Relaxed point defects in Tm3Ag3Sb4 (I-43d)

Each is one defect in a periodic cell, named by the atoms that it adds and removes. Nearby atoms may have rearranged, and its site needn't be the most stable one. Unless it was free, the lattice is the bulk crystal's, which may come from another functional.

One Sb vacancy (Ag18Sb23Tm18, charge +3), relaxed in r2SCAN:
59
Lattice="0 0 -9.8343 0 9.8343 0 14.7515 4.9172 -4.9172" pbc="T T T"
Sb 13.933 8.812 -13.858
Tm 14.72 12.145 -13.424
Sb 11.471 13.101 -13.172
Tm 8.554 4.916 -12.292
Ag 13.519 4.932 -12.332
Tm 10.989 9.835 -12.272
Sb 11.466 6.54 -11.478
Sb 8.147 8.26 -11.413
Tm 4.94 7.31 -11.058
Ag 9.848 12.319 -11.073
Tm 14.702 7.413 -10.859
Sb 5.757 4.09 -10.702
Sb 13.905 10.648 -10.674
Sb 3.8 10.756 -10.612
Tm 2.542 3.907 -9.873
Ag 7.394 6.143 -9.825
Ag 2.423 8.603 -9.822
Ag 12.238 8.613 -9.799
Tm 7.415 11.056 -9.814
Tm 12.258 13.533 -9.832
Sb 8.99 4.081 -8.99
Sb 10.667 10.705 -8.969
Ag 4.942 2.469 -8.646
Tm 9.813 7.379 -8.56
Sb 13.151 6.519 -8.185
Sb 3.237 6.553 -8.199
Sb 6.539 8.196 -8.2
Ag 1.213 4.828 -7.363
Tm 6.165 4.891 -7.376
Ag 11.079 4.881 -7.384
Tm 3.908 9.784 -7.387
Tm 13.604 9.842 -7.417
Ag 8.608 9.813 -7.345
Sb 3.32 3.31 -6.582
Sb 6.56 11.459 -6.557
Sb 13.222 13.167 -6.493
Ag 4.936 7.324 -6.144
Tm 9.861 12.26 -6.129
Sb 0.906 9.061 -5.999
Sb 8.998 5.774 -5.767
Sb 10.656 8.985 -5.719
Ag 2.517 1.234 -5.045
Tm 2.47 6.107 -4.959
Tm 12.125 6.211 -4.965
Ag 7.42 3.68 -4.932
Tm 7.328 8.663 -4.868
Ag 12.368 10.991 -4.945
Sb 5.782 5.753 -4.086
Sb 4.057 8.99 -4.117
Tm 4.917 2.494 -3.763
Ag 0.004 7.433 -3.78
Ag 9.758 7.394 -3.641
Sb 1.657 3.228 -3.288
Sb 8.154 11.462 -3.253
Tm 1.34 9.817 -2.637
Ag 3.695 4.928 -2.525
Ag 6.009 9.873 -2.382
Sb 1.611 6.56 -1.67
Ag 0.045 2.42 -1.192

One Sb vacancy (Ag18Sb23Tm18, charge -3), relaxed in r2SCAN:
59
Lattice="0 0 -9.8343 0 9.8343 0 14.7515 4.9172 -4.9172" pbc="T T T"
Sb 13.927 8.875 -13.914
Sb 11.459 13.146 -13.091
Tm 8.684 4.93 -12.321
Ag 13.54 5.051 -12.342
Tm 11.099 9.834 -12.318
Sb 8.22 8.231 -11.471
Sb 11.413 6.542 -11.375
Tm 4.893 7.372 -11.124
Ag 9.817 12.276 -11.061
Tm 14.662 7.365 -10.994
Sb 5.759 4.036 -10.694
Sb 3.987 10.65 -10.678
Sb 13.898 10.69 -10.695
Tm 2.395 3.731 -9.937
Ag 7.347 6.148 -9.868
Ag 2.422 8.626 -9.759
Ag 12.26 8.663 -9.804
Tm 7.338 11.079 -9.837
Tm 12.325 13.532 -9.834
Sb 8.964 4.093 -8.996
Sb 10.654 10.727 -8.964
Ag 4.855 2.407 -8.624
Tm 9.816 7.365 -8.626
Tm 0.024 7.577 -8.573
Sb 3.36 6.481 -8.256
Sb 13.138 6.574 -8.222
Sb 6.516 8.213 -8.22
Tm 6.093 4.875 -7.415
Ag 11.081 4.923 -7.393
Ag 1.191 4.955 -7.442
Tm 3.624 9.727 -7.389
Ag 8.595 9.829 -7.36
Tm 13.566 9.801 -7.333
Sb 3.192 3.227 -6.591
Sb 6.51 11.442 -6.541
Sb 13.166 13.168 -6.504
Ag 4.932 7.346 -6.143
Tm 9.884 12.286 -6.109
Sb 8.998 5.784 -5.797
Sb 0.791 9.03 -5.823
Sb 10.708 9.026 -5.766
Tm 2.42 6.134 -4.967
Ag 2.422 1.201 -4.888
Ag 7.41 3.69 -4.942
Tm 12.425 6.147 -4.922
Tm 7.393 8.579 -4.904
Ag 12.389 11.078 -4.888
Sb 5.789 5.75 -4.084
Sb 4.06 8.973 -4.089
Tm 4.9 2.427 -3.725
Ag 0.015 7.373 -3.67
Ag 9.901 7.373 -3.713
Sb 1.582 3.336 -3.313
Sb 8.224 11.442 -3.327
Ag 3.712 4.887 -2.52
Ag 6.133 9.854 -2.459
Tm 1.237 9.798 -2.331
Sb 1.683 6.527 -1.617
Ag 0.105 2.333 -1.168

One Sb vacancy (Ag18Sb23Tm18, charge +1), relaxed in r2SCAN:
59
Lattice="0 0 -9.8343 0 9.8343 0 14.7515 4.9172 -4.9172" pbc="T T T"
Sb 13.936 8.887 -13.905
Tm 14.702 12.218 -13.479
Sb 11.518 13.143 -13.158
Ag 13.684 5.034 -12.49
Tm 8.575 4.911 -12.296
Tm 11.049 9.816 -12.291
Sb 11.523 6.532 -11.491
Sb 8.2 8.234 -11.421
Ag 9.87 12.304 -11.086
Tm 4.856 7.414 -11.013
Tm 14.726 7.411 -10.908
Sb 5.726 4.092 -10.688
Sb 13.909 10.639 -10.681
Sb 3.941 10.701 -10.646
Tm 2.503 3.865 -9.868
Tm 12.344 13.562 -9.906
Ag 7.349 6.155 -9.844
Ag 12.266 8.606 -9.797
Tm 7.398 11.065 -9.824
Ag 2.264 8.769 -9.74
Sb 8.964 4.084 -9.035
Sb 10.665 10.69 -8.983
Ag 4.921 2.45 -8.636
Tm 9.806 7.379 -8.609
Sb 13.165 6.527 -8.165
Sb 3.23 6.614 -8.218
Sb 6.511 8.203 -8.201
Ag 11.056 4.883 -7.457
Ag 1.215 4.886 -7.382
Tm 6.132 4.885 -7.384
Tm 3.815 9.796 -7.351
Ag 8.598 9.813 -7.36
Tm 13.613 9.782 -7.345
Sb 3.266 3.277 -6.588
Sb 13.134 13.109 -6.568
Sb 6.539 11.448 -6.55
Ag 4.922 7.333 -6.135
Tm 9.877 12.266 -6.136
Sb 0.862 9.025 -5.871
Sb 9.002 5.758 -5.784
Sb 10.658 8.976 -5.741
Ag 2.486 1.229 -4.96
Tm 2.453 6.135 -4.953
Tm 12.184 6.162 -4.997
Ag 7.408 3.682 -4.943
Tm 7.351 8.626 -4.88
Ag 12.334 11.007 -4.933
Sb 5.773 5.751 -4.078
Sb 4.072 8.997 -4.081
Tm 4.923 2.475 -3.699
Ag -0.001 7.353 -3.737
Ag 9.808 7.369 -3.661
Sb 8.198 11.458 -3.295
Sb 1.628 3.229 -3.227
Tm 1.242 9.772 -2.572
Ag 3.681 4.94 -2.51
Ag 6.098 9.854 -2.404
Sb 1.623 6.594 -1.607
Ag 0.097 2.278 -1.076

One Sb vacancy (Ag18Sb23Tm18, charge -1), relaxed in r2SCAN:
59
Lattice="0 0 -9.8343 0 9.8343 0 14.7515 4.9172 -4.9172" pbc="T T T"
Sb 13.955 8.865 -13.928
Sb 11.481 13.143 -13.127
Ag 13.618 4.975 -12.395
Tm 8.637 4.925 -12.319
Tm 11.072 9.863 -12.312
Sb 11.495 6.531 -11.479
Sb 8.226 8.247 -11.434
Tm 4.863 7.369 -11.076
Ag 9.835 12.3 -11.063
Tm 14.707 7.38 -10.96
Sb 5.738 4.072 -10.698
Sb 3.948 10.668 -10.654
Sb 13.903 10.682 -10.69
Tm 2.413 3.759 -9.923
Ag 7.359 6.156 -9.863
Ag 12.263 8.634 -9.845
Tm 7.363 11.06 -9.824
Tm 12.336 13.531 -9.844
Ag 2.345 8.679 -9.739
Sb 8.962 4.091 -9.012
Sb 10.665 10.707 -8.977
Ag 4.888 2.435 -8.642
Tm 9.829 7.381 -8.595
Tm 0.004 7.344 -8.547
Sb 3.288 6.541 -8.235
Sb 13.121 6.573 -8.199
Sb 6.518 8.211 -8.219
Ag 1.217 4.888 -7.383
Tm 6.122 4.878 -7.41
Ag 11.067 4.897 -7.42
Tm 3.713 9.779 -7.366
Ag 8.599 9.826 -7.359
Tm 13.563 9.807 -7.361
Sb 3.248 3.239 -6.588
Sb 6.519 11.442 -6.55
Sb 13.171 13.171 -6.49
Ag 4.937 7.336 -6.154
Tm 9.875 12.29 -6.126
Sb 9.01 5.779 -5.772
Sb 0.833 9.022 -5.829
Sb 10.683 9.016 -5.753
Tm 12.327 6.143 -4.956
Ag 2.453 1.219 -4.909
Ag 7.405 3.689 -4.947
Tm 2.432 6.194 -4.947
Tm 7.371 8.613 -4.893
Ag 12.361 11.044 -4.916
Sb 5.778 5.758 -4.082
Sb 4.08 8.986 -4.099
Tm 4.915 2.453 -3.715
Ag -0.001 7.375 -3.678
Ag 9.862 7.392 -3.687
Sb 1.576 3.296 -3.282
Sb 8.194 11.457 -3.299
Ag 3.685 4.902 -2.529
Tm 1.239 9.797 -2.444
Ag 6.105 9.84 -2.416
Sb 1.656 6.562 -1.608
Ag 0.076 2.322 -1.163

One Sb vacancy (Ag18Sb23Tm18, charge +2, atomic moments summing to 0.6 μB), relaxed in r2SCAN:
59
Lattice="0 0 -9.8343 0 9.8343 0 14.7515 4.9172 -4.9172" pbc="T T T"
Sb 13.937 8.851 -13.881
Tm 14.715 12.186 -13.449
Sb 11.49 13.121 -13.165
Ag 13.583 4.978 -12.4
Tm 8.565 4.913 -12.292
Tm 11.016 9.826 -12.281
Sb 11.486 6.541 -11.481
Sb 8.17 8.249 -11.419
Ag 9.856 12.312 -11.078
Tm 4.904 7.362 -11.046
Tm 14.709 7.41 -10.888
Sb 5.744 4.093 -10.695
Sb 13.908 10.645 -10.677
Sb 3.876 10.729 -10.63
Tm 2.525 3.883 -9.87
Tm 12.3 13.543 -9.865
Ag 7.372 6.151 -9.833
Ag 12.253 8.614 -9.796
Ag 2.362 8.668 -9.792
Tm 7.405 11.059 -9.82
Sb 8.978 4.084 -9.011
Sb 10.665 10.699 -8.974
Ag 4.936 2.462 -8.641
Tm 9.811 7.38 -8.581
Sb 13.155 6.523 -8.177
Sb 3.236 6.577 -8.206
Sb 6.523 8.201 -8.2
Ag 1.215 4.858 -7.372
Tm 6.152 4.889 -7.379
Ag 11.068 4.882 -7.417
Tm 3.866 9.79 -7.371
Ag 8.602 9.814 -7.352
Tm 13.611 9.814 -7.377
Sb 3.292 3.287 -6.587
Sb 6.55 11.455 -6.551
Sb 13.178 13.136 -6.532
Ag 4.928 7.329 -6.139
Tm 9.87 12.264 -6.13
Sb 0.881 9.043 -5.936
Sb 8.999 5.766 -5.776
Sb 10.656 8.985 -5.728
Ag 2.498 1.228 -5.002
Tm 2.461 6.116 -4.955
Tm 12.158 6.193 -4.978
Ag 7.414 3.682 -4.936
Tm 7.338 8.645 -4.876
Ag 12.354 11 -4.933
Sb 5.775 5.751 -4.083
Sb 4.064 8.993 -4.1
Ag 0.006 7.395 -3.759
Tm 4.918 2.484 -3.743
Ag 9.781 7.382 -3.652
Sb 1.645 3.227 -3.262
Sb 8.177 11.459 -3.274
Tm 1.289 9.798 -2.601
Ag 3.69 4.929 -2.516
Ag 6.053 9.869 -2.396
Sb 1.615 6.572 -1.64
Ag 0.068 2.356 -1.144

One Sb vacancy (Ag18Sb23Tm18, charge -2, atomic moments summing to 0.7 μB), relaxed in r2SCAN:
59
Lattice="0 0 -9.8343 0 9.8343 0 14.7515 4.9172 -4.9172" pbc="T T T"
Sb 13.943 8.877 -13.923
Sb 11.469 13.146 -13.109
Ag 13.573 5.012 -12.361
Tm 8.661 4.929 -12.321
Tm 11.087 9.848 -12.313
Sb 8.221 8.239 -11.455
Sb 11.447 6.54 -11.422
Tm 4.877 7.372 -11.1
Ag 9.827 12.29 -11.062
Tm 14.682 7.371 -10.977
Sb 5.748 4.053 -10.696
Sb 3.969 10.658 -10.669
Sb 13.903 10.687 -10.693
Tm 2.408 3.743 -9.93
Ag 7.352 6.151 -9.867
Ag 12.262 8.652 -9.822
Tm 7.35 11.069 -9.832
Tm 12.331 13.531 -9.84
Ag 2.385 8.652 -9.749
Sb 8.963 4.091 -9.004
Sb 10.658 10.719 -8.969
Ag 4.871 2.418 -8.634
Tm 9.822 7.373 -8.616
Tm 0.017 7.452 -8.556
Sb 3.326 6.509 -8.246
Sb 13.132 6.577 -8.209
Sb 6.516 8.211 -8.22
Ag 1.206 4.917 -7.412
Tm 6.104 4.874 -7.413
Ag 11.075 4.911 -7.408
Tm 3.669 9.749 -7.378
Ag 8.596 9.827 -7.36
Tm 13.564 9.805 -7.345
Sb 3.221 3.23 -6.589
Sb 6.514 11.442 -6.544
Sb 13.168 13.171 -6.494
Ag 4.936 7.339 -6.147
Tm 9.879 12.289 -6.12
Sb 9.006 5.781 -5.784
Sb 0.814 9.023 -5.828
Sb 10.695 9.022 -5.76
Tm 2.425 6.165 -4.956
Ag 2.436 1.208 -4.899
Ag 7.408 3.69 -4.945
Tm 12.379 6.147 -4.936
Tm 7.381 8.597 -4.899
Ag 12.373 11.063 -4.901
Sb 5.785 5.752 -4.082
Sb 4.069 8.979 -4.095
Tm 4.906 2.44 -3.723
Ag 0.006 7.375 -3.673
Ag 9.882 7.384 -3.701
Sb 1.579 3.317 -3.299
Sb 8.21 11.45 -3.313
Ag 3.699 4.895 -2.526
Tm 1.235 9.799 -2.387
Ag 6.118 9.848 -2.44
Sb 1.669 6.545 -1.612
Ag 0.093 2.331 -1.164

One interstitial Sb atom (Ag18Sb25Tm18, charge +1), relaxed in r2SCAN:
61
Lattice="0 0 -9.8343 0 9.8343 0 14.7515 4.9172 -4.9172" pbc="T T T"
Sb 11.528 13.068 -13.129
Sb 12.849 7.924 -12.954
Tm 8.392 4.94 -12.352
Tm 10.717 9.984 -12.343
Ag 13.43 5.093 -12.175
Sb 8.182 8.198 -11.478
Ag 9.739 12.445 -11.104
Sb 11.032 6.095 -11.032
Tm 4.99 7.373 -11.01
Sb 5.769 4.063 -10.667
Sb 4.128 10.606 -10.669
Sb 13.97 10.606 -10.679
Ag 12.142 8.509 -10.068
Tm 2.658 3.39 -9.868
Tm 7.392 10.97 -9.888
Tm 12.351 13.249 -9.885
Ag 7.402 6.155 -9.787
Ag 2.495 8.583 -9.83
Sb 10.578 10.641 -9.108
Sb 0.863 0.783 -8.998
Sb 8.848 4.006 -8.946
Ag 5.052 2.373 -8.594
Tm 9.79 7.429 -8.438
Tm 0.066 7.606 -8.289
Sb 3.337 6.552 -8.168
Sb 13.135 6.617 -8.18
Sb 6.538 8.224 -8.194
Ag 11.059 4.88 -7.648
Tm 13.212 9.827 -7.646
Ag 1.236 4.887 -7.439
Tm 6.057 4.907 -7.398
Tm 3.696 9.808 -7.371
Ag 8.576 9.911 -7.362
Sb 13.048 13.039 -6.694
Sb 3.281 3.24 -6.606
Sb 6.497 11.38 -6.471
Tm 9.878 12.296 -6.165
Ag 4.961 7.392 -6.119
Ag 14.671 7.393 -6.063
Tm 0.138 2.457 -5.834
Sb 9.077 5.733 -5.765
Sb 10.613 9.016 -5.777
Sb 0.79 9.072 -5.667
Tm 12.272 5.766 -5.117
Ag 7.4 3.69 -5.05
Tm 2.53 5.989 -4.984
Ag 2.605 1.183 -4.873
Tm 7.478 8.534 -4.92
Ag 12.312 11.01 -4.912
Sb 5.76 5.701 -4.116
Sb 4.045 8.897 -4.046
Tm 4.981 2.447 -3.695
Ag 0.091 7.292 -3.7
Ag 9.958 7.281 -3.63
Sb 8.142 11.495 -3.343
Sb 1.698 3.189 -3.222
Ag 6.14 9.789 -2.539
Ag 3.725 4.873 -2.449
Tm 1.127 9.875 -2.435
Sb 1.821 6.657 -1.766
Sb 0.075 5.018 -0.105

One interstitial Sb atom (Ag18Sb25Tm18, charge +3), loosely relaxed in r2SCAN:
61
Lattice="0 0 -9.8343 0 9.8343 0 14.7515 4.9172 -4.9172" pbc="T T T"
Sb 12.761 7.926 -13.234
Sb 11.536 13.049 -13.097
Tm 8.415 4.926 -12.332
Ag 13.442 5.119 -12.167
Tm 10.753 9.979 -12.248
Sb 8.195 8.182 -11.484
Sb 11.141 6.271 -11.156
Ag 9.743 12.431 -11.073
Tm 4.962 7.353 -11.004
Sb 5.76 4.066 -10.654
Sb 13.965 10.572 -10.723
Sb 4.154 10.607 -10.649
Ag 12.162 8.551 -9.982
Tm 2.665 3.352 -9.881
Tm 7.381 10.985 -9.891
Tm 12.357 13.265 -9.891
Ag 7.388 6.159 -9.793
Ag 2.469 8.611 -9.806
Sb 0.815 0.819 -8.971
Sb 8.833 4.023 -8.955
Sb 10.579 10.656 -9.044
Ag 5.058 2.378 -8.564
Tm 9.77 7.417 -8.474
Tm 0.073 7.593 -8.262
Sb 3.334 6.573 -8.157
Sb 13.132 6.58 -8.216
Sb 6.529 8.209 -8.18
Ag 11.049 4.858 -7.676
Tm 13.291 9.825 -7.64
Ag 1.257 4.865 -7.445
Tm 6.072 4.916 -7.38
Tm 3.719 9.8 -7.353
Ag 8.55 9.896 -7.363
Sb 13.051 13.008 -6.734
Sb 3.283 3.238 -6.597
Sb 6.514 11.388 -6.429
Tm 9.852 12.289 -6.161
Ag 4.952 7.39 -6.092
Ag 14.641 7.406 -6.061
Tm 0.127 2.473 -5.853
Sb 9.102 5.718 -5.773
Sb 10.642 9.027 -5.808
Sb 0.799 9.092 -5.684
Tm 12.284 5.609 -5.14
Ag 7.409 3.699 -5.004
Tm 2.545 5.958 -4.986
Ag 2.586 1.195 -4.871
Tm 7.44 8.535 -4.911
Ag 12.314 11.015 -4.908
Sb 5.763 5.708 -4.084
Sb 4.011 8.9 -4.021
Tm 4.986 2.452 -3.669
Ag 0.088 7.282 -3.748
Ag 9.963 7.313 -3.676
Sb 8.16 11.477 -3.317
Sb 1.659 3.188 -3.216
Ag 6.134 9.779 -2.527
Ag 3.702 4.861 -2.442
Tm 1.109 9.871 -2.446
Sb 1.81 6.684 -1.778
Sb 0.096 5.037 -0.074

One interstitial Sb atom (Ag18Sb25Tm18, charge -1), relaxed in r2SCAN:
61
Lattice="0 0 -9.8343 0 9.8343 0 14.7515 4.9172 -4.9172" pbc="T T T"
Sb 13.881 8.994 -13.912
Tm 14.673 12.307 -13.586
Sb 11.443 13.172 -13.108
Tm 8.671 5.075 -12.329
Ag 13.514 4.894 -12.207
Tm 11.264 9.859 -12.033
Sb 11.489 6.6 -11.465
Sb 8.153 8.174 -11.51
Tm 4.852 7.397 -11.057
Ag 9.842 12.371 -11.054
Sb 5.672 4.093 -10.651
Sb 4.03 10.68 -10.685
Sb 13.945 10.691 -10.615
Ag 7.238 6.166 -9.863
Tm 2.432 3.728 -9.804
Ag 2.429 8.624 -9.816
Tm 12.297 13.471 -9.825
Ag 12.402 8.586 -9.658
Tm 7.344 10.989 -9.728
Sb 8.939 4.171 -9.052
Sb 10.617 10.71 -9.019
Sb 0.828 0.829 -8.926
Tm 9.768 7.38 -8.884
Ag 4.868 2.462 -8.614
Sb 13.386 6.389 -8.321
Sb 3.242 6.541 -8.251
Sb 6.481 8.217 -8.177
Ag 11.091 5.096 -7.532
Tm 6.065 4.918 -7.388
Ag 1.171 4.965 -7.402
Tm 3.657 9.847 -7.389
Ag 8.643 9.737 -7.329
Tm 13.71 9.85 -7.331
Sb 3.243 3.349 -6.556
Sb 6.485 11.471 -6.571
Sb 13.043 13.103 -6.548
Sb 11.226 8.391 -6.416
Tm 9.845 12.54 -6.429
Ag 4.785 7.345 -6.162
Tm 0.018 2.468 -6.146
Sb 8.979 5.772 -5.777
Sb 0.883 8.977 -5.779
Ag 2.468 1.253 -4.961
Ag 7.374 3.71 -4.987
Tm 12.42 5.981 -4.945
Tm 2.4 6.148 -4.909
Tm 7.217 8.28 -4.906
Ag 12.22 11.012 -4.933
Sb 9.494 10.174 -4.614
Sb 5.663 5.714 -4.102
Sb 4.04 9.014 -4.083
Tm 4.856 2.515 -3.756
Ag 10.04 7.451 -3.81
Ag 0.019 7.467 -3.663
Sb 1.625 3.297 -3.291
Sb 7.83 11.856 -2.918
Ag 6.108 9.801 -2.469
Tm 1.295 9.869 -2.476
Ag 3.644 4.934 -2.438
Sb 1.595 6.566 -1.607
Ag 0.065 2.417 -1.196

One interstitial Sb atom (Ag18Sb25Tm18, charge +2, atomic moments summing to 0.7 μB), relaxed in r2SCAN:
61
Lattice="0 0 -9.8343 0 9.8343 0 14.7515 4.9172 -4.9172" pbc="T T T"
Sb 11.526 13.066 -13.117
Sb 12.768 7.932 -13.03
Tm 8.392 4.937 -12.353
Tm 10.708 10.01 -12.309
Ag 13.43 5.099 -12.161
Sb 8.186 8.193 -11.48
Sb 11.065 6.154 -11.06
Ag 9.733 12.456 -11.087
Tm 4.968 7.366 -11.01
Sb 5.766 4.061 -10.663
Sb 4.133 10.606 -10.662
Sb 13.983 10.599 -10.691
Ag 12.167 8.533 -10.053
Tm 2.665 3.383 -9.875
Tm 7.388 10.978 -9.889
Tm 12.361 13.242 -9.882
Ag 7.392 6.158 -9.794
Ag 2.472 8.592 -9.822
Sb 10.58 10.643 -9.087
Sb 0.833 0.802 -8.978
Sb 8.841 4.023 -8.943
Ag 5.053 2.373 -8.584
Tm 9.784 7.427 -8.455
Tm 0.058 7.594 -8.286
Sb 3.335 6.561 -8.166
Sb 13.14 6.6 -8.208
Sb 6.534 8.221 -8.192
Ag 11.06 4.869 -7.656
Tm 13.249 9.822 -7.643
Ag 1.255 4.88 -7.437
Tm 6.056 4.914 -7.397
Tm 3.707 9.802 -7.373
Ag 8.568 9.904 -7.363
Sb 13.056 13.031 -6.704
Sb 3.29 3.243 -6.601
Sb 6.509 11.385 -6.456
Tm 9.869 12.294 -6.166
Ag 4.957 7.394 -6.112
Ag 14.687 7.381 -6.086
Tm 0.151 2.455 -5.858
Sb 9.098 5.737 -5.767
Sb 10.627 9.019 -5.787
Sb 0.801 9.066 -5.679
Tm 12.295 5.713 -5.129
Ag 7.407 3.702 -5.042
Tm 2.536 5.987 -4.979
Ag 2.602 1.182 -4.881
Tm 7.458 8.533 -4.916
Ag 12.31 11.019 -4.916
Sb 5.761 5.708 -4.107
Sb 4.033 8.897 -4.035
Tm 4.986 2.452 -3.692
Ag 0.098 7.288 -3.706
Ag 9.965 7.295 -3.64
Sb 8.14 11.498 -3.333
Sb 1.69 3.186 -3.234
Ag 6.135 9.786 -2.532
Ag 3.716 4.873 -2.447
Tm 1.147 9.861 -2.444
Sb 1.791 6.634 -1.737
Sb 0.054 4.986 -0.061

One interstitial Tm atom (Ag18Sb24Tm19, charge +3, atomic moments summing to 1.6 μB), loosely relaxed in r2SCAN:
61
Lattice="0 0 -9.8343 0 9.8343 0 14.7515 4.9172 -4.9172" pbc="T T T"
Sb 13.965 9.011 -14.012
Sb 11.365 13.066 -13.176
Ag 13.481 4.836 -12.329
Tm 8.983 5.136 -12.298
Tm 11.548 9.813 -12.202
Sb 7.149 2.663 -12.052
Sb 8.2 8.312 -11.586
Sb 11.555 6.613 -11.498
Tm 4.865 7.45 -11.309
Tm 14.738 7.344 -11.15
Ag 9.802 12.166 -11.118
Sb 4.135 10.606 -10.688
Sb 14.023 10.626 -10.669
Sb 5.437 4.387 -10.35
Ag 7.383 6.222 -9.932
Ag 2.472 8.56 -9.93
Tm 12.29 13.474 -9.869
Tm 2.427 3.485 -9.837
Ag 12.385 8.602 -9.716
Tm 7.419 10.663 -9.64
Sb 9.062 4.204 -9.128
Sb 0.812 0.754 -9.034
Sb 10.617 10.608 -9.035
Tm 0.02 7.356 -8.681
Tm 9.838 7.426 -8.654
Ag 5.037 2.34 -8.569
Sb 3.308 6.446 -8.394
Sb 13.235 6.505 -8.276
Sb 6.533 8.118 -8.152
Ag 1.264 4.889 -7.47
Ag 11.116 5.079 -7.5
Tm 3.592 9.771 -7.47
Tm 13.642 9.839 -7.362
Tm 6.365 4.898 -7.302
Ag 8.606 9.696 -7.135
Sb 3.256 3.2 -6.653
Tm 9.965 12.446 -6.604
Sb 13.124 13.172 -6.612
Sb 6.68 11.459 -6.418
Ag 4.716 7.264 -6.244
Sb 0.806 8.905 -5.848
Sb 10.824 8.997 -5.827
Sb 9.134 5.765 -5.717
Ag 2.343 1.158 -5.023
Tm 7.176 8.065 -4.971
Ag 12.285 11.124 -4.996
Tm 2.384 6.054 -4.946
Tm 12.334 6.106 -4.949
Ag 7.599 3.662 -4.822
Sb 5.65 5.624 -4.203
Sb 4.038 8.997 -4.184
Tm 4.723 2.474 -4.074
Tm 8.88 10.8 -3.991
Ag 0.011 7.389 -3.726
Ag 9.949 7.605 -3.716
Sb 1.603 3.233 -3.337
Ag 6.164 9.906 -2.677
Ag 3.658 4.827 -2.514
Tm 1.211 9.786 -2.516
Sb 1.626 6.496 -1.709
Ag 0.02 2.388 -1.257

One interstitial Tm atom (Ag18Sb24Tm19, charge +1, atomic moments summing to 1.7 μB), relaxed in r2SCAN:
61
Lattice="0 0 -9.8343 0 9.8343 0 14.7515 4.9172 -4.9172" pbc="T T T"
Sb 13.957 9.005 -14
Sb 11.363 13.1 -13.188
Ag 13.484 4.858 -12.33
Tm 8.941 5.126 -12.32
Tm 11.525 9.797 -12.19
Sb 7.151 2.707 -12.044
Sb 8.194 8.295 -11.569
Sb 11.539 6.605 -11.49
Tm 4.871 7.465 -11.303
Tm 14.745 7.347 -11.139
Ag 9.83 12.134 -11.148
Sb 4.095 10.606 -10.692
Sb 14.012 10.627 -10.665
Sb 5.398 4.394 -10.322
Ag 7.381 6.202 -9.927
Ag 2.451 8.556 -9.914
Tm 12.296 13.468 -9.885
Tm 2.436 3.476 -9.823
Ag 12.391 8.591 -9.711
Tm 7.444 10.7 -9.658
Sb 9.068 4.177 -9.135
Sb 0.821 0.775 -9.013
Sb 10.663 10.628 -9.034
Tm 0.003 7.367 -8.652
Tm 9.819 7.428 -8.664
Ag 5.049 2.33 -8.581
Sb 3.294 6.456 -8.388
Sb 13.255 6.5 -8.283
Sb 6.518 8.131 -8.177
Ag 1.254 4.897 -7.46
Ag 11.125 5.075 -7.514
Tm 3.626 9.771 -7.459
Tm 6.362 4.885 -7.315
Tm 13.637 9.837 -7.339
Ag 8.612 9.719 -7.168
Sb 3.248 3.196 -6.652
Tm 9.965 12.431 -6.598
Sb 13.131 13.175 -6.603
Sb 6.647 11.437 -6.434
Ag 4.725 7.239 -6.254
Sb 9.126 5.788 -5.767
Sb 0.797 8.916 -5.839
Sb 10.822 9.01 -5.828
Ag 2.356 1.15 -5.013
Tm 7.179 8.144 -4.97
Ag 12.289 11.13 -4.978
Ag 7.628 3.644 -4.872
Tm 2.401 6.048 -4.944
Tm 12.313 6.11 -4.944
Sb 5.671 5.623 -4.207
Sb 4.04 8.957 -4.181
Tm 4.761 2.447 -4.087
Tm 8.854 10.791 -3.971
Ag 0.01 7.382 -3.724
Ag 9.937 7.592 -3.72
Sb 1.611 3.227 -3.328
Ag 6.162 9.926 -2.646
Ag 3.672 4.818 -2.528
Tm 1.221 9.78 -2.514
Sb 1.628 6.489 -1.704
Ag 0.019 2.382 -1.249

One interstitial Tm atom (Ag18Sb24Tm19, charge +4, atomic moments summing to 0.8 μB), loosely relaxed in r2SCAN:
61
Lattice="0 0 -9.8343 0 9.8343 0 14.7515 4.9172 -4.9172" pbc="T T T"
Sb 13.967 9.014 -14.022
Sb 11.313 13.025 -13.193
Ag 13.449 4.811 -12.352
Tm 9.007 5.139 -12.278
Tm 11.569 9.819 -12.205
Sb 7.147 2.672 -12.043
Sb 8.186 8.319 -11.59
Sb 11.561 6.616 -11.499
Tm 4.868 7.447 -11.321
Tm 14.737 7.334 -11.177
Ag 9.794 12.172 -11.09
Sb 4.158 10.616 -10.675
Sb 14.036 10.626 -10.673
Sb 5.422 4.413 -10.336
Ag 7.381 6.237 -9.923
Ag 2.489 8.568 -9.937
Tm 2.424 3.478 -9.84
Tm 12.293 13.486 -9.847
Ag 12.403 8.6 -9.723
Tm 7.41 10.648 -9.639
Sb 0.79 0.73 -9.055
Sb 9.067 4.225 -9.13
Sb 10.616 10.598 -9.034
Tm 0.034 7.341 -8.709
Tm 9.856 7.447 -8.656
Ag 5.047 2.354 -8.556
Sb 3.314 6.445 -8.399
Sb 13.217 6.501 -8.269
Sb 6.55 8.122 -8.13
Ag 1.27 4.879 -7.48
Ag 11.097 5.09 -7.469
Tm 3.59 9.775 -7.468
Tm 13.652 9.839 -7.381
Tm 6.374 4.912 -7.289
Ag 8.611 9.71 -7.117
Tm 9.995 12.443 -6.659
Sb 3.256 3.195 -6.648
Sb 13.121 13.181 -6.623
Sb 6.687 11.46 -6.396
Ag 4.709 7.268 -6.244
Sb 0.794 8.898 -5.871
Sb 10.818 8.988 -5.824
Sb 9.123 5.747 -5.67
Ag 2.328 1.151 -5.03
Tm 12.346 6.15 -4.955
Tm 7.173 8.048 -4.971
Ag 12.281 11.119 -5.031
Tm 2.382 6.049 -4.948
Ag 7.605 3.641 -4.798
Sb 5.645 5.608 -4.213
Sb 4.025 8.998 -4.191
Tm 4.71 2.464 -4.061
Tm 8.892 10.78 -3.928
Ag 0.017 7.392 -3.732
Ag 9.946 7.616 -3.707
Sb 1.603 3.23 -3.348
Ag 6.158 9.911 -2.69
Ag 3.651 4.827 -2.512
Tm 1.208 9.789 -2.517
Sb 1.628 6.509 -1.711
Ag 0.024 2.396 -1.27
